Relaxed structures: Fm-3m MgS(100) on Fm-3m AgBr(100)

5 cells of MgS(100) on 4 of AgBr(100), with [031] along [011]; the film is strained by −0.9% and −0.9% in the plane and +0.8% along its normal. The learned potential PET-MAD placed the film on the substrate, for up to three pairs of terminations. DFT then relaxed up to 6 Å on each side of the interface, with the rest of the substrate held and the rest of the film rigid, and the same atoms of each slab alone.

The interface (32 Ag, 32 Br, 35 Mg and 35 S atoms), relaxed in r2SCAN+rVV10:
134
Lattice="8.1172 0 0 0 8.1172 0 0 0 53.76" pbc="T T F"
Br 4.055 0.018 7.328
Br 8.114 0.018 7.328
Br 4.055 4.076 7.328
Br 8.114 4.076 7.328
Ag 2.028 2.046 7.627
Ag 6.086 2.046 7.627
Ag 2.028 6.104 7.627
Ag 6.086 6.104 7.627
Ag 0.006 0.01 10.186
Ag 4.065 0.01 10.186
Ag 0.006 4.068 10.186
Ag 4.065 4.068 10.186
Br 2.035 2.041 10.401
Br 6.094 2.041 10.401
Br 2.035 6.1 10.401
Br 6.094 6.1 10.401
Br 0 0 13.219
Br 4.059 0 13.219
Ag 2.029 2.029 13.219
Ag 6.088 2.029 13.219
Br 0 4.059 13.219
Br 4.059 4.059 13.219
Ag 2.029 6.088 13.219
Ag 6.088 6.088 13.219
Ag 0 0 16.088
Ag 4.059 0 16.088
Br 2.029 2.029 16.088
Br 6.088 2.029 16.088
Ag 0 4.059 16.088
Ag 4.059 4.059 16.088
Br 2.029 6.088 16.088
Br 6.088 6.088 16.088
Br 0 0 18.958
Br 4.059 0 18.958
Ag 2.029 2.029 18.958
Ag 6.088 2.029 18.958
Br 0 4.059 18.958
Br 4.059 4.059 18.958
Ag 2.029 6.088 18.958
Ag 6.088 6.088 18.958
Ag 0 0 21.828
Ag 4.059 0 21.828
Br 2.029 2.029 21.828
Br 6.088 2.029 21.828
Ag 0 4.059 21.828
Ag 4.059 4.059 21.828
Br 2.029 6.088 21.828
Br 6.088 6.088 21.828
Ag 2.05 1.984 24.646
Br 8.087 4.058 24.638
Ag 2.031 6.133 24.647
Br 8.076 0.004 24.685
Ag 6.114 2.006 24.748
Br 4.116 4.044 24.676
Ag 6.08 6.106 24.744
Br 4.112 0.02 24.809
Br 1.711 2.01 27.424
Ag 8.03 4.021 27.443
Br 2.208 6.041 27.422
Ag 3.837 4.01 27.577
Br 6.455 6.196 27.667
Br 5.69 2.156 27.797
Ag 4.083 7.971 27.89
Ag 8.049 0.149 28.129
S 4.445 7.667 30.549
S 7.755 1.132 30.624
Mg 5.301 2.007 30.666
S 2.86 2.817 30.696
S 6.101 4.4 30.744
S 1.216 6.039 30.748
Mg 3.646 5.226 30.841
Mg 6.895 6.787 30.759
Mg 2.05 0.366 30.85
Mg 0.433 3.613 30.852
Mg 7.718 1.15 33.322
S 5.296 1.958 33.303
Mg 2.876 2.801 33.299
Mg 6.1 4.401 33.309
Mg 1.214 6.037 33.313
S 6.89 6.858 33.33
Mg 4.478 7.675 33.335
S 2.049 0.362 33.356
S 0.421 3.578 33.362
S 3.669 5.249 33.358
Mg 2.041 0.354 35.947
S 7.723 1.166 35.947
Mg 5.288 1.978 35.947
S 2.853 2.79 35.947
Mg 0.418 3.601 35.947
S 6.1 4.413 35.947
Mg 3.664 5.225 35.947
S 1.229 6.037 35.947
Mg 6.911 6.848 35.947
S 4.476 7.66 35.947
S 2.041 0.354 38.556
Mg 7.723 1.166 38.556
S 5.288 1.978 38.556
Mg 2.853 2.79 38.556
S 0.418 3.601 38.556
Mg 6.1 4.413 38.556
S 3.664 5.225 38.556
Mg 1.229 6.037 38.556
S 6.911 6.848 38.556
Mg 4.476 7.66 38.556
Mg 2.041 0.354 41.166
S 7.723 1.166 41.166
Mg 5.288 1.978 41.166
S 2.853 2.79 41.166
Mg 0.418 3.601 41.166
S 6.1 4.413 41.166
Mg 3.664 5.225 41.166
S 1.229 6.037 41.166
Mg 6.911 6.848 41.166
S 4.476 7.66 41.166
S 2.041 0.351 43.743
S 5.288 1.975 43.743
S 0.417 3.598 43.743
S 3.664 5.221 43.743
S 6.911 6.845 43.743
Mg 7.723 1.164 43.825
Mg 2.853 2.788 43.825
Mg 6.1 4.411 43.825
Mg 1.229 6.035 43.825
Mg 4.476 7.658 43.825
Mg 2.039 0.352 46.261
Mg 5.286 1.976 46.261
Mg 0.416 3.599 46.261
Mg 3.663 5.223 46.261
Mg 6.91 6.846 46.261
S 7.722 1.162 46.448
S 2.852 2.785 46.448
S 6.099 4.409 46.448
S 1.229 6.032 46.448
S 4.476 7.656 46.448

The strained slab of Fm-3m MgS(100) alone (35 Mg and 35 S atoms), relaxed in r2SCAN+rVV10:
70
Lattice="8.1172 0 0 0 8.1172 0 0 0 28.8" pbc="T T F"
S 7.741 1.196 6.496
S 2.87 2.82 6.496
S 6.117 4.443 6.496
S 1.247 6.067 6.496
S 4.494 7.69 6.496
Mg 2.058 0.385 6.687
Mg 5.305 2.008 6.687
Mg 0.435 3.632 6.687
Mg 3.682 5.255 6.687
Mg 6.929 6.878 6.687
Mg 7.741 1.197 9.135
Mg 2.87 2.82 9.135
Mg 6.117 4.444 9.135
Mg 1.247 6.067 9.135
Mg 4.494 7.691 9.135
S 2.059 0.385 9.2
S 5.306 2.009 9.2
S 0.435 3.632 9.2
S 3.682 5.256 9.2
S 6.929 6.879 9.2
Mg 2.059 0.387 11.79
S 7.741 1.198 11.79
Mg 5.306 2.01 11.79
S 2.871 2.822 11.79
Mg 0.436 3.633 11.79
S 6.118 4.445 11.79
Mg 3.683 5.257 11.79
S 1.247 6.069 11.79
Mg 6.929 6.88 11.79
S 4.494 7.692 11.79
S 2.059 0.387 14.4
Mg 7.741 1.198 14.4
S 5.306 2.01 14.4
Mg 2.871 2.822 14.4
S 0.436 3.633 14.4
Mg 6.118 4.445 14.4
S 3.683 5.257 14.4
Mg 1.247 6.069 14.4
S 6.929 6.88 14.4
Mg 4.494 7.692 14.4
Mg 2.059 0.387 17.009
S 7.741 1.198 17.009
Mg 5.306 2.01 17.009
S 2.871 2.822 17.009
Mg 0.436 3.633 17.009
S 6.118 4.445 17.009
Mg 3.683 5.257 17.009
S 1.247 6.069 17.009
Mg 6.929 6.88 17.009
S 4.494 7.692 17.009
S 2.059 0.383 19.586
S 5.306 2.007 19.586
S 0.435 3.63 19.586
S 3.682 5.253 19.586
S 6.929 6.877 19.586
Mg 7.741 1.196 19.669
Mg 2.871 2.82 19.669
Mg 6.118 4.443 19.669
Mg 1.248 6.066 19.669
Mg 4.494 7.69 19.669
Mg 2.058 0.384 22.104
Mg 5.304 2.008 22.104
Mg 0.434 3.631 22.104
Mg 3.681 5.255 22.104
Mg 6.928 6.878 22.104
S 7.74 1.194 22.292
S 2.87 2.817 22.292
S 6.117 4.441 22.292
S 1.247 6.064 22.292
S 4.494 7.688 22.292
